Relaxed surfaces of Zn5Cu4Ga2Ni2 (R-3m)

Miller indices refer to the conventional cell with roughly a = 4.1 Å, c = 35.0 Å. A slab's termination, or an adsorbate's site, needn't be the most stable one. Unless it was free, the lattice is the bulk crystal's, which may come from another functional.

A (0 1 -1 11) slab (16 Cu, 8 Ga, 8 Ni and 20 Zn atoms), relaxed in r2SCAN:
52
Lattice="4.0894 0 0 2.0447 17.359 0 0 0 23.0457" pbc="T T F"
Zn 4.088 0.206 7.259
Ni 2.042 1.558 7.413
Ga 4.086 2.826 7.432
Zn 2.043 14.806 7.583
Cu 4.088 16.239 7.714
Zn 2.043 12.047 7.871
Cu 4.087 13.497 7.995
Zn 2.044 9.177 8.08
Cu 4.088 10.614 8.228
Zn 2.044 6.307 8.311
Cu 4.089 7.737 8.53
Ga 2.043 3.554 8.799
Ni 4.089 4.964 8.799
Ga 2.045 0.547 9.533
Ni 2.044 16.431 9.536
Cu 2.045 13.685 9.944
Zn 4.089 15.141 9.933
Cu 2.044 10.8 10.087
Zn 4.09 12.216 10.13
Cu 2.043 7.924 10.304
Zn 4.088 9.389 10.446
Cu 2.043 5.136 10.661
Zn 4.088 6.571 10.743
Zn 4.089 3.698 10.896
Ni 2.044 2.357 11.075
Ga 4.09 0.797 11.249
Ga 2.045 15.377 11.797
Ni 4.09 13.816 11.97
Zn 2.046 12.475 12.15
Zn 2.046 9.602 12.302
Cu 4.091 11.037 12.385
Zn 2.046 6.784 12.6
Cu 4.091 8.249 12.742
Zn 2.044 3.957 12.915
Cu 4.09 5.373 12.958
Zn 2.045 1.032 13.112
Cu 4.089 2.488 13.102
Ga 4.089 15.626 13.513
Ni 2.045 17.101 13.51
Ni 2.045 11.21 14.246
Ga 4.091 12.619 14.247
Cu 2.045 8.436 14.515
Zn 4.09 9.866 14.735
Cu 2.046 5.559 14.818
Zn 4.09 6.996 14.965
Cu 2.047 2.676 15.051
Zn 4.091 4.126 15.174
Cu 4.091 17.293 15.332
Zn 4.092 1.367 15.462
Ga 2.048 13.347 15.614
Ni 4.092 14.615 15.633
Zn 2.046 15.967 15.787

A (0 1 -1 11) slab with H added as an adsorbate (32 Cu, 16 Ga, 1 H, 16 Ni and 40 Zn atoms), relaxed in r2SCAN with the first 62 atoms held:
105
Lattice="8.1788 0 0 2.0447 17.359 0 0 0 23.0457" pbc="T T F"
Zn 4.088 0.206 6.009
Zn 8.177 0.206 6.009
Ni 2.042 1.558 6.163
Ni 6.131 1.558 6.163
Ga 4.086 2.826 6.182
Ga 8.176 2.826 6.182
Zn 2.043 14.806 6.333
Zn 6.132 14.806 6.333
Cu 4.088 16.239 6.464
Cu 8.177 16.239 6.464
Zn 2.043 12.047 6.621
Zn 6.132 12.047 6.621
Cu 4.087 13.497 6.745
Cu 8.176 13.497 6.745
Zn 2.044 9.177 6.83
Zn 6.133 9.177 6.83
Cu 4.088 10.614 6.978
Cu 8.177 10.614 6.978
Zn 2.044 6.307 7.061
Zn 6.134 6.307 7.061
Cu 4.089 7.737 7.28
Cu 8.178 7.737 7.28
Ga 2.043 3.554 7.549
Ga 6.133 3.554 7.549
Ni 4.089 4.964 7.549
Ni 8.178 4.964 7.549
Ga 2.045 0.547 8.283
Ga 6.134 0.547 8.283
Ni 2.044 16.431 8.286
Ni 6.134 16.431 8.286
Cu 2.045 13.685 8.694
Cu 6.135 13.685 8.694
Zn 4.089 15.141 8.683
Zn 8.179 15.141 8.683
Cu 2.044 10.8 8.837
Cu 6.133 10.8 8.837
Zn 4.09 12.216 8.88
Zn 8.179 12.216 8.88
Cu 2.043 7.924 9.054
Cu 6.132 7.924 9.054
Zn 4.088 9.389 9.196
Zn 8.178 9.389 9.196
Cu 2.043 5.136 9.411
Cu 6.132 5.136 9.411
Zn 4.088 6.571 9.493
Zn 8.177 6.571 9.493
Zn 4.089 3.698 9.646
Zn 8.178 3.698 9.646
Ni 2.044 2.357 9.825
Ni 6.133 2.357 9.825
Ga 4.09 0.797 9.999
Ga 8.179 0.797 9.999
Ga 2.045 15.377 10.547
Ga 6.134 15.377 10.547
Ni 4.09 13.816 10.72
Ni 8.179 13.816 10.72
Zn 2.046 12.475 10.9
Zn 6.135 12.475 10.9
Zn 2.046 9.602 11.052
Zn 6.136 9.602 11.052
Cu 4.091 11.037 11.135
Cu 8.181 11.037 11.135
Zn 2.047 6.785 11.35
Zn 6.134 6.784 11.349
Cu 4.092 8.25 11.499
Cu 8.181 8.244 11.491
Zn 2.046 3.948 11.673
Zn 6.136 3.96 11.659
Cu 4.088 5.371 11.704
Cu 8.183 5.373 11.705
Cu 4.094 2.49 11.841
Cu 8.176 2.489 11.842
Zn 2.046 1.03 11.886
Zn 6.134 1.029 11.862
Ga 4.088 15.63 12.242
Ga 8.178 15.63 12.249
Ni 2.047 17.09 12.28
Ni 6.132 17.087 12.28
Ni 2.055 11.208 12.993
Ni 6.129 11.21 12.993
Ga 8.183 12.611 12.986
Ga 4.09 12.651 12.995
Cu 2.048 8.441 13.262
Cu 6.135 8.438 13.261
Zn 4.091 9.872 13.491
Zn 8.18 9.866 13.478
Cu 2.046 5.557 13.564
Cu 6.138 5.554 13.562
Zn 4.093 6.989 13.71
Zn 8.183 6.994 13.708
Cu 2.048 2.676 13.819
Cu 6.137 2.691 13.791
Zn 4.089 4.13 13.92
Zn 8.183 4.13 13.919
Cu 4.089 17.294 14.116
Cu 8.178 17.301 14.085
Zn 4.101 1.378 14.197
Zn 8.169 1.378 14.201
Ga 2.046 13.342 14.339
Ga 6.13 13.341 14.341
Ni 8.178 14.601 14.367
Ni 4.09 14.669 14.426
Zn 2.015 15.96 14.532
Zn 6.167 15.963 14.542
H 4.127 16.018 15.321

A (0 1 -1 11) slab with H added as an adsorbate (32 Cu, 16 Ga, 1 H, 16 Ni and 40 Zn atoms), relaxed in r2SCAN with the first 62 atoms held:
105
Lattice="8.1788 0 0 2.0447 17.359 0 0 0 23.0457" pbc="T T F"
Zn 4.088 0.206 6.009
Zn 8.177 0.206 6.009
Ni 2.042 1.558 6.163
Ni 6.131 1.558 6.163
Ga 4.086 2.826 6.182
Ga 8.176 2.826 6.182
Zn 2.043 14.806 6.333
Zn 6.132 14.806 6.333
Cu 4.088 16.239 6.464
Cu 8.177 16.239 6.464
Zn 2.043 12.047 6.621
Zn 6.132 12.047 6.621
Cu 4.087 13.497 6.745
Cu 8.176 13.497 6.745
Zn 2.044 9.177 6.83
Zn 6.133 9.177 6.83
Cu 4.088 10.614 6.978
Cu 8.177 10.614 6.978
Zn 2.044 6.307 7.061
Zn 6.134 6.307 7.061
Cu 4.089 7.737 7.28
Cu 8.178 7.737 7.28
Ga 2.043 3.554 7.549
Ga 6.133 3.554 7.549
Ni 4.089 4.964 7.549
Ni 8.178 4.964 7.549
Ga 2.045 0.547 8.283
Ga 6.134 0.547 8.283
Ni 2.044 16.431 8.286
Ni 6.134 16.431 8.286
Cu 2.045 13.685 8.694
Cu 6.135 13.685 8.694
Zn 4.089 15.141 8.683
Zn 8.179 15.141 8.683
Cu 2.044 10.8 8.837
Cu 6.133 10.8 8.837
Zn 4.09 12.216 8.88
Zn 8.179 12.216 8.88
Cu 2.043 7.924 9.054
Cu 6.132 7.924 9.054
Zn 4.088 9.389 9.196
Zn 8.178 9.389 9.196
Cu 2.043 5.136 9.411
Cu 6.132 5.136 9.411
Zn 4.088 6.571 9.493
Zn 8.177 6.571 9.493
Zn 4.089 3.698 9.646
Zn 8.178 3.698 9.646
Ni 2.044 2.357 9.825
Ni 6.133 2.357 9.825
Ga 4.09 0.797 9.999
Ga 8.179 0.797 9.999
Ga 2.045 15.377 10.547
Ga 6.134 15.377 10.547
Ni 4.09 13.816 10.72
Ni 8.179 13.816 10.72
Zn 2.046 12.475 10.9
Zn 6.135 12.475 10.9
Zn 2.046 9.602 11.052
Zn 6.136 9.602 11.052
Cu 4.091 11.037 11.135
Cu 8.181 11.037 11.135
Zn 2.044 6.796 11.313
Zn 6.143 6.798 11.34
Cu 4.09 8.241 11.516
Cu 8.188 8.251 11.527
Zn 2.051 3.979 11.697
Zn 6.14 3.962 11.656
Cu 4.091 5.41 11.735
Cu 8.189 5.401 11.737
Cu 4.095 2.481 11.838
Cu 8.18 2.482 11.842
Zn 2.047 1.038 11.866
Zn 6.136 1.025 11.853
Ga 4.089 15.633 12.256
Ga 8.178 15.629 12.258
Ni 2.046 17.097 12.258
Ni 6.133 17.096 12.257
Ni 2.044 11.205 12.995
Ni 6.138 11.221 12.991
Ga 4.087 12.63 12.981
Ga 8.183 12.63 12.981
Cu 2.039 8.42 13.311
Cu 6.122 8.467 13.272
Zn 4.09 9.885 13.477
Zn 8.175 9.876 13.49
Cu 6.117 5.528 13.571
Cu 2.041 5.607 13.609
Zn 8.111 6.998 13.715
Cu 2.042 2.671 13.812
Cu 6.138 2.672 13.783
Zn 4.139 7.01 13.751
Zn 4.083 4.105 13.898
Zn 8.18 4.123 13.907
Cu 4.09 17.294 14.083
Cu 8.18 17.297 14.078
Zn 4.091 1.367 14.209
Zn 8.177 1.367 14.211
H 2.336 7.102 14.411
Ga 2.043 13.339 14.365
Ga 6.133 13.35 14.352
Ni 4.087 14.617 14.374
Ni 8.18 14.618 14.376
Zn 2.046 15.97 14.536
Zn 6.138 15.972 14.538

A (0 1 -1 11) slab with H added as an adsorbate (32 Cu, 16 Ga, 1 H, 16 Ni and 40 Zn atoms), relaxed in r2SCAN with the first 62 atoms held:
105
Lattice="8.1788 0 0 2.0447 17.359 0 0 0 23.0457" pbc="T T F"
Zn 4.088 0.206 6.009
Zn 8.177 0.206 6.009
Ni 2.042 1.558 6.163
Ni 6.131 1.558 6.163
Ga 4.086 2.826 6.182
Ga 8.176 2.826 6.182
Zn 2.043 14.806 6.333
Zn 6.132 14.806 6.333
Cu 4.088 16.239 6.464
Cu 8.177 16.239 6.464
Zn 2.043 12.047 6.621
Zn 6.132 12.047 6.621
Cu 4.087 13.497 6.745
Cu 8.176 13.497 6.745
Zn 2.044 9.177 6.83
Zn 6.133 9.177 6.83
Cu 4.088 10.614 6.978
Cu 8.177 10.614 6.978
Zn 2.044 6.307 7.061
Zn 6.134 6.307 7.061
Cu 4.089 7.737 7.28
Cu 8.178 7.737 7.28
Ga 2.043 3.554 7.549
Ga 6.133 3.554 7.549
Ni 4.089 4.964 7.549
Ni 8.178 4.964 7.549
Ga 2.045 0.547 8.283
Ga 6.134 0.547 8.283
Ni 2.044 16.431 8.286
Ni 6.134 16.431 8.286
Cu 2.045 13.685 8.694
Cu 6.135 13.685 8.694
Zn 4.089 15.141 8.683
Zn 8.179 15.141 8.683
Cu 2.044 10.8 8.837
Cu 6.133 10.8 8.837
Zn 4.09 12.216 8.88
Zn 8.179 12.216 8.88
Cu 2.043 7.924 9.054
Cu 6.132 7.924 9.054
Zn 4.088 9.389 9.196
Zn 8.178 9.389 9.196
Cu 2.043 5.136 9.411
Cu 6.132 5.136 9.411
Zn 4.088 6.571 9.493
Zn 8.177 6.571 9.493
Zn 4.089 3.698 9.646
Zn 8.178 3.698 9.646
Ni 2.044 2.357 9.825
Ni 6.133 2.357 9.825
Ga 4.09 0.797 9.999
Ga 8.179 0.797 9.999
Ga 2.045 15.377 10.547
Ga 6.134 15.377 10.547
Ni 4.09 13.816 10.72
Ni 8.179 13.816 10.72
Zn 2.046 12.475 10.9
Zn 6.135 12.475 10.9
Zn 2.046 9.602 11.052
Zn 6.136 9.602 11.052
Cu 4.091 11.037 11.135
Cu 8.181 11.037 11.135
Zn 2.048 6.786 11.355
Zn 6.135 6.785 11.355
Cu 4.093 8.248 11.5
Cu 8.182 8.244 11.499
Zn 2.046 3.954 11.662
Zn 6.135 3.952 11.666
Cu 4.091 5.368 11.707
Cu 8.18 5.368 11.707
Cu 4.085 2.49 11.85
Zn 2.038 1.026 11.859
Zn 6.131 1.042 11.861
Cu 8.179 2.492 11.851
Ga 4.082 15.58 12.315
Ga 8.177 15.633 12.251
Ni 2.039 17.103 12.26
Ni 6.125 17.107 12.253
Ga 4.106 12.66 12.931
Ni 2.06 11.214 12.997
Ni 6.136 11.22 13.005
Ga 8.18 12.621 12.996
Cu 2.055 8.448 13.264
Cu 6.145 8.447 13.264
Zn 4.101 9.875 13.493
Zn 8.188 9.87 13.486
Cu 2.062 5.545 13.567
Cu 6.15 5.543 13.568
Zn 4.107 6.987 13.704
Zn 8.194 6.987 13.707
Cu 2.066 2.679 13.797
Cu 6.158 2.677 13.807
Zn 4.108 4.126 13.931
Zn 8.198 4.13 13.931
Cu 4.11 17.291 14.071
Cu 8.21 17.293 14.073
Zn 4.112 1.371 14.211
Zn 8.201 1.367 14.208
Ga 2.064 13.318 14.368
Ga 6.135 13.295 14.434
Ni 8.186 14.607 14.362
Ni 4.129 14.542 14.505
Zn 2.086 15.932 14.509
Zn 6.156 15.965 14.492
H 4.77 13.759 15.679

A (0 1 -1 11) slab with CO added as an adsorbate (1 C, 32 Cu, 16 Ga, 16 Ni, 1 O and 40 Zn atoms), relaxed in r2SCAN with the first 62 atoms held:
106
Lattice="8.1788 0 0 2.0447 17.359 0 0 0 23.0457" pbc="T T F"
Zn 4.088 0.206 6.009
Zn 8.177 0.206 6.009
Ni 2.042 1.558 6.163
Ni 6.131 1.558 6.163
Ga 4.086 2.826 6.182
Ga 8.176 2.826 6.182
Zn 2.043 14.806 6.333
Zn 6.132 14.806 6.333
Cu 4.088 16.239 6.464
Cu 8.177 16.239 6.464
Zn 2.043 12.047 6.621
Zn 6.132 12.047 6.621
Cu 4.087 13.497 6.745
Cu 8.176 13.497 6.745
Zn 2.044 9.177 6.83
Zn 6.133 9.177 6.83
Cu 4.088 10.614 6.978
Cu 8.177 10.614 6.978
Zn 2.044 6.307 7.061
Zn 6.134 6.307 7.061
Cu 4.089 7.737 7.28
Cu 8.178 7.737 7.28
Ga 2.043 3.554 7.549
Ga 6.133 3.554 7.549
Ni 4.089 4.964 7.549
Ni 8.178 4.964 7.549
Ga 2.045 0.547 8.283
Ga 6.134 0.547 8.283
Ni 2.044 16.431 8.286
Ni 6.134 16.431 8.286
Cu 2.045 13.685 8.694
Cu 6.135 13.685 8.694
Zn 4.089 15.141 8.683
Zn 8.179 15.141 8.683
Cu 2.044 10.8 8.837
Cu 6.133 10.8 8.837
Zn 4.09 12.216 8.88
Zn 8.179 12.216 8.88
Cu 2.043 7.924 9.054
Cu 6.132 7.924 9.054
Zn 4.088 9.389 9.196
Zn 8.178 9.389 9.196
Cu 2.043 5.136 9.411
Cu 6.132 5.136 9.411
Zn 4.088 6.571 9.493
Zn 8.177 6.571 9.493
Zn 4.089 3.698 9.646
Zn 8.178 3.698 9.646
Ni 2.044 2.357 9.825
Ni 6.133 2.357 9.825
Ga 4.09 0.797 9.999
Ga 8.179 0.797 9.999
Ga 2.045 15.377 10.547
Ga 6.134 15.377 10.547
Ni 4.09 13.816 10.72
Ni 8.179 13.816 10.72
Zn 2.046 12.475 10.9
Zn 6.135 12.475 10.9
Zn 2.046 9.602 11.052
Zn 6.136 9.602 11.052
Cu 4.091 11.037 11.135
Cu 8.181 11.037 11.135
Zn 2.049 6.784 11.352
Zn 6.133 6.782 11.354
Cu 4.093 8.248 11.501
Cu 8.182 8.238 11.488
Zn 2.048 3.955 11.664
Zn 6.137 3.955 11.664
Cu 4.091 5.367 11.705
Cu 8.181 5.369 11.707
Zn 2.046 1.028 11.833
Cu 4.09 2.488 11.846
Cu 8.182 2.491 11.849
Zn 6.136 1.044 11.867
Ga 8.178 15.655 12.228
Ga 4.09 15.541 12.347
Ni 2.054 17.105 12.263
Ni 6.126 17.105 12.263
Ni 2.066 11.198 12.988
Ni 6.125 11.199 12.989
Ga 8.186 12.588 12.985
Ga 4.094 12.669 12.975
Cu 2.052 8.441 13.261
Cu 6.138 8.442 13.261
Zn 4.095 9.864 13.497
Zn 8.184 9.858 13.476
Cu 6.143 5.543 13.569
Cu 2.05 5.551 13.566
Zn 4.1 6.982 13.706
Zn 8.185 6.99 13.705
Cu 2.052 2.67 13.793
Cu 6.143 2.69 13.805
Zn 4.091 4.129 13.928
Zn 8.19 4.131 13.929
Cu 4.095 17.323 14.026
Cu 8.185 17.299 14.081
Zn 4.104 1.381 14.208
Zn 8.176 1.381 14.211
Ga 2.039 13.3 14.327
Ga 6.149 13.301 14.328
Ni 8.184 14.594 14.325
Zn 2.041 15.945 14.467
Zn 6.153 15.946 14.467
Ni 4.095 14.595 14.657
C 4.097 14.72 16.404
O 4.098 14.796 17.548

A (0 1 -1 11) slab (32 Cu, 16 Ga, 16 Ni and 40 Zn atoms), relaxed in HSE06+D4 with the first 62 atoms held:
104
Lattice="8.1788 0 0 2.0447 17.359 0 0 0 23.0457" pbc="T T F"
Zn 4.088 0.206 6.009
Zn 8.177 0.206 6.009
Ni 2.042 1.558 6.163
Ni 6.131 1.558 6.163
Ga 4.086 2.826 6.182
Ga 8.176 2.826 6.182
Zn 2.043 14.806 6.333
Zn 6.132 14.806 6.333
Cu 4.088 16.239 6.464
Cu 8.177 16.239 6.464
Zn 2.043 12.047 6.621
Zn 6.132 12.047 6.621
Cu 4.087 13.497 6.745
Cu 8.176 13.497 6.745
Zn 2.044 9.177 6.83
Zn 6.133 9.177 6.83
Cu 4.088 10.614 6.978
Cu 8.177 10.614 6.978
Zn 2.044 6.307 7.061
Zn 6.134 6.307 7.061
Cu 4.089 7.737 7.28
Cu 8.178 7.737 7.28
Ga 2.043 3.554 7.549
Ga 6.133 3.554 7.549
Ni 4.089 4.964 7.549
Ni 8.178 4.964 7.549
Ga 2.045 0.547 8.283
Ga 6.134 0.547 8.283
Ni 2.044 16.431 8.286
Ni 6.134 16.431 8.286
Cu 2.045 13.685 8.694
Cu 6.135 13.685 8.694
Zn 4.089 15.141 8.683
Zn 8.179 15.141 8.683
Cu 2.044 10.8 8.837
Cu 6.133 10.8 8.837
Zn 4.09 12.216 8.88
Zn 8.179 12.216 8.88
Cu 2.043 7.924 9.054
Cu 6.132 7.924 9.054
Zn 4.088 9.389 9.196
Zn 8.178 9.389 9.196
Cu 2.043 5.136 9.411
Cu 6.132 5.136 9.411
Zn 4.088 6.571 9.493
Zn 8.177 6.571 9.493
Zn 4.089 3.698 9.646
Zn 8.178 3.698 9.646
Ni 2.044 2.357 9.825
Ni 6.133 2.357 9.825
Ga 4.09 0.797 9.999
Ga 8.179 0.797 9.999
Ga 2.045 15.377 10.547
Ga 6.134 15.377 10.547
Ni 4.09 13.816 10.72
Ni 8.179 13.816 10.72
Zn 2.046 12.475 10.9
Zn 6.135 12.475 10.9
Zn 2.046 9.602 11.052
Zn 6.136 9.602 11.052
Cu 4.091 11.037 11.135
Cu 8.181 11.037 11.135
Zn 2.046 6.794 11.36
Zn 6.136 6.794 11.36
Cu 4.092 8.265 11.52
Cu 8.182 8.265 11.52
Zn 2.047 3.966 11.651
Zn 6.136 3.966 11.651
Cu 4.092 5.377 11.711
Cu 8.181 5.377 11.711
Zn 2.043 0.989 11.811
Zn 6.132 0.989 11.811
Cu 4.09 2.486 11.856
Cu 8.179 2.486 11.856
Ni 2.045 17.082 12.241
Ni 6.134 17.082 12.241
Ga 4.089 15.607 12.261
Ga 8.178 15.607 12.261
Ga 4.097 12.634 12.93
Ga 8.187 12.634 12.93
Ni 2.055 11.232 12.984
Ni 6.144 11.232 12.984
Cu 2.053 8.466 13.297
Cu 6.143 8.466 13.297
Zn 4.099 9.92 13.544
Zn 8.189 9.92 13.544
Cu 2.055 5.566 13.596
Cu 6.145 5.566 13.596
Cu 2.055 2.668 13.783
Cu 6.144 2.668 13.783
Zn 4.101 7.011 13.751
Zn 8.19 7.011 13.751
Zn 4.099 4.141 13.963
Zn 8.189 4.141 13.963
Cu 4.098 17.28 14.063
Cu 8.188 17.28 14.063
Zn 4.099 1.349 14.219
Zn 8.188 1.349 14.219
Ga 2.052 13.278 14.35
Ga 6.141 13.278 14.35
Ni 4.097 14.548 14.37
Ni 8.186 14.548 14.37
Zn 2.054 15.9 14.487
Zn 6.143 15.9 14.487

A (0 1 -1 11) slab with H added as an adsorbate (32 Cu, 16 Ga, 1 H, 16 Ni and 40 Zn atoms), relaxed in HSE06+D4 with the first 62 atoms held:
105
Lattice="8.1788 0 0 2.0447 17.359 0 0 0 23.0457" pbc="T T F"
Zn 4.088 0.206 6.009
Zn 8.177 0.206 6.009
Ni 2.042 1.558 6.163
Ni 6.131 1.558 6.163
Ga 4.086 2.826 6.182
Ga 8.176 2.826 6.182
Zn 2.043 14.806 6.333
Zn 6.132 14.806 6.333
Cu 4.088 16.239 6.464
Cu 8.177 16.239 6.464
Zn 2.043 12.047 6.621
Zn 6.132 12.047 6.621
Cu 4.087 13.497 6.745
Cu 8.176 13.497 6.745
Zn 2.044 9.177 6.83
Zn 6.133 9.177 6.83
Cu 4.088 10.614 6.978
Cu 8.177 10.614 6.978
Zn 2.044 6.307 7.061
Zn 6.134 6.307 7.061
Cu 4.089 7.737 7.28
Cu 8.178 7.737 7.28
Ga 2.043 3.554 7.549
Ga 6.133 3.554 7.549
Ni 4.089 4.964 7.549
Ni 8.178 4.964 7.549
Ga 2.045 0.547 8.283
Ga 6.134 0.547 8.283
Ni 2.044 16.431 8.286
Ni 6.134 16.431 8.286
Cu 2.045 13.685 8.694
Cu 6.135 13.685 8.694
Zn 4.089 15.141 8.683
Zn 8.179 15.141 8.683
Cu 2.044 10.8 8.837
Cu 6.133 10.8 8.837
Zn 4.09 12.216 8.88
Zn 8.179 12.216 8.88
Cu 2.043 7.924 9.054
Cu 6.132 7.924 9.054
Zn 4.088 9.389 9.196
Zn 8.178 9.389 9.196
Cu 2.043 5.136 9.411
Cu 6.132 5.136 9.411
Zn 4.088 6.571 9.493
Zn 8.177 6.571 9.493
Zn 4.089 3.698 9.646
Zn 8.178 3.698 9.646
Ni 2.044 2.357 9.825
Ni 6.133 2.357 9.825
Ga 4.09 0.797 9.999
Ga 8.179 0.797 9.999
Ga 2.045 15.377 10.547
Ga 6.134 15.377 10.547
Ni 4.09 13.816 10.72
Ni 8.179 13.816 10.72
Zn 2.046 12.475 10.9
Zn 6.135 12.475 10.9
Zn 2.046 9.602 11.052
Zn 6.136 9.602 11.052
Cu 4.091 11.037 11.135
Cu 8.181 11.037 11.135
Zn 2.047 6.794 11.36
Zn 6.134 6.791 11.36
Cu 4.092 8.27 11.525
Cu 8.181 8.261 11.516
Zn 6.135 3.967 11.648
Zn 2.047 3.959 11.655
Cu 4.088 5.374 11.709
Cu 8.183 5.374 11.706
Zn 2.044 0.972 11.83
Zn 6.131 0.983 11.811
Cu 4.089 2.481 11.844
Cu 8.178 2.483 11.847
Ga 4.087 15.614 12.231
Ga 8.177 15.605 12.251
Ni 2.041 17.064 12.271
Ni 6.136 17.061 12.271
Ga 8.186 12.627 12.927
Ga 4.093 12.674 12.937
Ni 2.06 11.233 12.982
Ni 6.136 11.234 12.981
Cu 2.055 8.472 13.293
Cu 6.139 8.469 13.293
Zn 4.097 9.932 13.545
Zn 8.188 9.919 13.533
Cu 2.053 5.571 13.593
Cu 6.144 5.565 13.594
Zn 4.1 7.006 13.75
Zn 8.188 7.01 13.745
Cu 2.053 2.658 13.787
Cu 6.144 2.679 13.777
Zn 4.096 4.141 13.955
Zn 8.19 4.144 13.956
Cu 4.095 17.272 14.096
Cu 8.184 17.277 14.071
Zn 4.109 1.354 14.206
Zn 8.174 1.353 14.209
Ga 2.049 13.301 14.315
Ga 6.14 13.301 14.314
Ni 4.097 14.618 14.42
Ni 8.183 14.554 14.37
Zn 2.032 15.913 14.531
Zn 6.16 15.918 14.538
H 4.124 15.955 15.317

A (0 1 -1 11) slab with CO added as an adsorbate (1 C, 32 Cu, 16 Ga, 16 Ni, 1 O and 40 Zn atoms), relaxed in HSE06+D4 with the first 62 atoms held:
106
Lattice="8.1788 0 0 2.0447 17.359 0 0 0 23.0457" pbc="T T F"
Zn 4.088 0.206 6.009
Zn 8.177 0.206 6.009
Ni 2.042 1.558 6.163
Ni 6.131 1.558 6.163
Ga 4.086 2.826 6.182
Ga 8.176 2.826 6.182
Zn 2.043 14.806 6.333
Zn 6.132 14.806 6.333
Cu 4.088 16.239 6.464
Cu 8.177 16.239 6.464
Zn 2.043 12.047 6.621
Zn 6.132 12.047 6.621
Cu 4.087 13.497 6.745
Cu 8.176 13.497 6.745
Zn 2.044 9.177 6.83
Zn 6.133 9.177 6.83
Cu 4.088 10.614 6.978
Cu 8.177 10.614 6.978
Zn 2.044 6.307 7.061
Zn 6.134 6.307 7.061
Cu 4.089 7.737 7.28
Cu 8.178 7.737 7.28
Ga 2.043 3.554 7.549
Ga 6.133 3.554 7.549
Ni 4.089 4.964 7.549
Ni 8.178 4.964 7.549
Ga 2.045 0.547 8.283
Ga 6.134 0.547 8.283
Ni 2.044 16.431 8.286
Ni 6.134 16.431 8.286
Cu 2.045 13.685 8.694
Cu 6.135 13.685 8.694
Zn 4.089 15.141 8.683
Zn 8.179 15.141 8.683
Cu 2.044 10.8 8.837
Cu 6.133 10.8 8.837
Zn 4.09 12.216 8.88
Zn 8.179 12.216 8.88
Cu 2.043 7.924 9.054
Cu 6.132 7.924 9.054
Zn 4.088 9.389 9.196
Zn 8.178 9.389 9.196
Cu 2.043 5.136 9.411
Cu 6.132 5.136 9.411
Zn 4.088 6.571 9.493
Zn 8.177 6.571 9.493
Zn 4.089 3.698 9.646
Zn 8.178 3.698 9.646
Ni 2.044 2.357 9.825
Ni 6.133 2.357 9.825
Ga 4.09 0.797 9.999
Ga 8.179 0.797 9.999
Ga 2.045 15.377 10.547
Ga 6.134 15.377 10.547
Ni 4.09 13.816 10.72
Ni 8.179 13.816 10.72
Zn 2.046 12.475 10.9
Zn 6.135 12.475 10.9
Zn 2.046 9.602 11.052
Zn 6.136 9.602 11.052
Cu 4.091 11.037 11.135
Cu 8.181 11.037 11.135
Zn 2.05 6.792 11.363
Zn 6.132 6.79 11.362
Cu 4.093 8.271 11.526
Cu 8.181 8.257 11.51
Zn 2.047 3.972 11.648
Zn 6.136 3.966 11.652
Cu 4.092 5.372 11.71
Cu 8.18 5.376 11.711
Zn 2.044 0.966 11.777
Zn 6.132 1.004 11.82
Cu 4.084 2.486 11.845
Cu 8.184 2.488 11.848
Ga 8.178 15.627 12.229
Ni 2.046 17.085 12.248
Ni 6.133 17.083 12.246
Ga 4.088 15.518 12.336
Ga 8.188 12.601 12.931
Ga 4.091 12.685 12.927
Ni 2.065 11.215 12.975
Ni 6.129 11.216 12.974
Cu 2.055 8.465 13.294
Cu 6.138 8.464 13.294
Zn 8.186 9.904 13.532
Cu 2.051 5.567 13.602
Cu 6.144 5.561 13.602
Zn 4.097 9.92 13.553
Zn 4.099 6.997 13.749
Zn 8.187 7.011 13.749
Cu 2.052 2.66 13.763
Cu 6.143 2.683 13.791
Zn 4.093 4.143 13.966
Zn 8.191 4.147 13.967
Cu 4.096 17.298 14.008
Cu 8.184 17.273 14.068
Zn 4.106 1.362 14.205
Zn 8.177 1.361 14.207
Ga 2.039 13.238 14.32
Ga 6.148 13.241 14.312
Ni 8.183 14.532 14.321
Zn 2.049 15.87 14.413
Zn 6.141 15.873 14.413
Ni 4.094 14.539 14.649
C 4.099 14.732 16.385
O 4.1 14.846 17.518
